Relaxed crystal structures

Sn2GeF6 (P-1), relaxed in r2SCAN:
{"group": "P-1", "cell": {"a": 6.992, "b": 7.176, "c": 7.226, "alpha": 86.64, "beta": 85.49, "gamma": 62.11}, "sites": [["Sn", "2i", 0.0809, 0.0355, 0.2592], ["Sn", "2i", 0.4148, 0.3654, 0.2692], ["Ge", "2i", 0.2606, 0.2751, 0.8008], ["F", "2i", 0.1266, 0.3499, 0.2736], ["F", "2i", 0.1751, 1.0119, 0.5245], ["F", "2i", 0.2286, 0.6901, 0.2856], ["F", "2i", 0.3252, 0.442, 0.9493], ["F", "2i", 0.3317, 0.3984, 0.5909], ["F", "2i", 0.4404, 0.9372, 0.1949]]}

Cs4SnF3 (I-43m), relaxed in r2SCAN:
{"group": "I-43m", "cell": {"a": 12.803}, "sites": [["Sn", "8c", 0.0806, 0.0806, 0.0806], ["Cs", "8c", 0.8193, 0.8193, 0.8193], ["Cs", "24g", 0.1121, 0.1121, 0.3835], ["F", "24g", 0.8711, 0.8711, 0.6048]]}

K4SnF3 (I-43m), relaxed in r2SCAN:
{"group": "I-43m", "cell": {"a": 11.515}, "sites": [["Sn", "8c", 0.0888, 0.0888, 0.0888], ["K", "8c", 0.8163, 0.8163, 0.8163], ["K", "24g", 0.1132, 0.1132, 0.3872], ["F", "24g", 0.8688, 0.8688, 0.6048]]}

Rb5SnF4 (I-4), relaxed in r2SCAN:
{"group": "I-4", "cell": {"a": 13.194, "c": 12.232}, "sites": [["Sn", "8g", 0.1082, 0.0246, 0.0824], ["Rb", "8g", 0.2213, 0.0619, 0.8098], ["Rb", "8g", 0.1392, 0.0467, 0.3794], ["Rb", "8g", 0.3609, 0.9236, 0.1416], ["Rb", "8g", 0.2506, 0.257, 0.1003], ["Rb", "8g", 0.4464, 0.1431, 0.8976], ["F", "8g", 0.1592, 0.0471, 0.5992], ["F", "8g", 0.3695, 0.9261, 0.8543], ["F", "8g", 0.2682, 0.2637, 0.8635], ["F", "8g", 0.4409, 0.1447, 0.1282]]}

Cs2SnF4 (I4/mmm), relaxed in r2SCAN:
{"group": "I4/mmm", "cell": {"a": 4.728, "c": 14.895}, "sites": [["Sn", "2a", 0, 0, 0], ["Cs", "4e", 0, 0, 0.3529], ["F", "4c", 0, 0.5, 0], ["F", "4e", 0, 0, 0.1587]]}

Cs2SnF4 (Cmcm), relaxed in r2SCAN:
{"group": "Cmcm", "cell": {"a": 9.535, "b": 12.508, "c": 6.1}, "sites": [["Cs", "8g", 0.2314, 0.1499, 0.25], ["Sn", "4c", 0, 0.4181, 0.25], ["F", "8f", 0, 0.2974, 0.0237], ["F", "8g", 0.2265, 0.3907, 0.25]]}

Cs3SnF5 (Ibam), relaxed in r2SCAN:
{"group": "Ibam", "cell": {"a": 24.984, "b": 12.464, "c": 6.137}, "sites": [["Sn", "8j", 0.1505, 0.4088, 0], ["Cs", "8j", 0.2448, 0.1482, 0], ["Cs", "8j", 0.0678, 0.1114, 0], ["Cs", "8j", 0.0579, 0.6642, 0], ["F", "16k", 0.1565, 0.2903, 0.2272], ["F", "8j", 0.2373, 0.3961, 0], ["F", "8j", 0.0643, 0.3627, 0], ["F", "8j", 0.0463, 0.8853, 0]]}

Cs2SnF4 (Pnma), relaxed in r2SCAN:
{"group": "Pnma", "cell": {"a": 8.051, "b": 6.146, "c": 13.022}, "sites": [["Sn", "4c", 0.1195, 0.25, 0.0508], ["Cs", "4c", 0.9711, 0.75, 0.2388], ["Cs", "4c", 0.3829, 0.75, 0.9182], ["F", "4c", 1.0021, 0.25, 0.1978], ["F", "4c", 0.3194, 0.25, 0.9268], ["F", "8d", 0.268, 0.0137, 0.1117]]}

Rb2SnF4 (Pnma), relaxed in r2SCAN:
{"group": "Pnma", "cell": {"a": 7.712, "b": 5.85, "c": 12.511}, "sites": [["Sn", "4c", 0.1159, 0.25, 0.0491], ["Rb", "4c", 0.9672, 0.75, 0.2407], ["Rb", "4c", 0.3915, 0.75, 0.9203], ["F", "4c", 0.0023, 0.25, 0.2039], ["F", "4c", 0.3188, 0.25, 0.9169], ["F", "8d", 0.2775, 0.0057, 0.1091]]}

Cs2SnF4 (Fmm2), relaxed in r2SCAN:
{"group": "Fmm2", "cell": {"a": 7.35, "b": 14.11, "c": 6.798}, "sites": [["Cs", "8c", 0, 0.1421, 0], ["Sn", "4a", 0, 0, 0.4924], ["F", "8c", 0, 0.1564, 0.5573], ["F", "8d", 0.1933, 0, 0.7126]]}

Cs2SnF4 (Aea2), no spin, relaxed in r2SCAN:
{"group": "Aea2", "cell": {"a": 7.686, "b": 13.653, "c": 6.781}, "sites": [["Sn", "4a", 0, 0, 0.4924], ["Cs", "8b", 1.0354, 0.1455, -0.0008], ["F", "8b", 0.0814, 0.1546, 0.5571], ["F", "8b", 0.1804, 0.971, 0.7083]]}

Cs2SnF4 (Pmmn), relaxed in r2SCAN:
{"group": "Pmmn", "origin": 1, "cell": {"a": 6.26, "b": 10.097, "c": 6.137}, "sites": [["Sn", "2a", 0, 0, 0.1631], ["Cs", "4e", 0, 0.2557, 0.6979], ["F", "4e", 0, 0.2136, 0.2216], ["F", "4f", 0.2283, 0, 0.3982]]}
